Relaxed point defects in MgV2O6 (Pbcn)

Each is one defect in a periodic cell, named by the atoms that it adds and removes. Nearby atoms may have rearranged, and its site needn't be the most stable one. Unless it was free, the lattice is the bulk crystal's, which may come from another functional.

One interstitial C atom (CMg8O48V16, net moment 4 μB), relaxed in r2SCAN with the lattice free:
73
Lattice="-0.0112 5.5685 4.8533 0.005 -5.5326 4.812 13.6832 0.0339 14.4892" pbc="T T T"
Mg 0.04 0.96 1.145
O 1.164 0.72 2.874
Mg 0.022 -0.905 3.63
O 1.385 -3.299 5.037
O 1.335 2.236 5.048
O 1.229 -0.631 5.298
V 2.278 -1.715 5.992
V 4.597 1.084 6.01
V 2.229 3.83 6.042
O 3.378 -3.486 6.723
O 3.342 2.07 6.743
O 3.504 -0.706 6.754
O 1.418 -2.16 7.46
O 5.469 0.635 7.455
O 1.347 3.392 7.489
O 1.12 0.731 7.726
V 2.211 -3.735 8.415
V 4.589 -0.962 8.407
V 2.195 1.803 8.422
Mg 0.02 -0.98 8.454
O 3.483 -4.716 9.141
O 3.371 -1.947 9.167
O 3.45 0.833 9.151
O 3.376 3.612 9.186
O 8.07 0.683 9.407
O 5.432 -0.457 9.863
O 5.676 -3.372 10.132
O 1.152 -0.651 10.131
O 5.658 2.173 10.13
Mg 6.684 -1.66 10.83
V 8.94 0.991 10.827
V 4.601 1.1 10.829
Mg 6.753 3.789 10.898
O 8.071 -3.301 11.514
O 3.45 -0.695 11.578
O 7.963 2.082 11.636
O 8.275 -0.638 11.735
O 5.478 0.636 12.279
O 5.661 -1.996 12.546
O 10.256 0.717 12.585
O 5.682 3.529 12.612
Mg 6.829 -3.641 13.183
V 4.607 -0.914 13.266
Mg 6.824 1.864 13.316
V 9.042 -0.95 13.544
O 12.537 0.68 13.974
O 7.891 -2.029 14.058
O 8.06 3.583 14.131
O 8.136 0.638 14.219
O 5.472 -0.46 14.713
O 10.322 2.053 14.902
O 10.296 -3.558 14.969
O 10.195 -0.76 15.05
V 9.099 0.798 15.711
V 11.566 -1.782 15.777
V 9.416 3.48 15.812
O 12.557 -0.617 16.43
O 12.513 2.427 16.455
O 12.33 -3.258 16.698
O 8.092 -0.543 16.673
O 10.329 -2.017 17.395
O 10.126 0.722 17.369
O 10.235 3.477 17.448
V 9.164 -0.915 18.042
V 11.373 -3.818 18.171
V 11.347 1.881 18.257
O 12.558 0.832 18.772
O 12.323 3.425 19.13
O 12.553 -2.084 19.291
O 10.098 -0.673 19.683
Mg 13.624 1.032 20.524
C 12.579 -2 20.573
O 12.717 -0.88 21.17
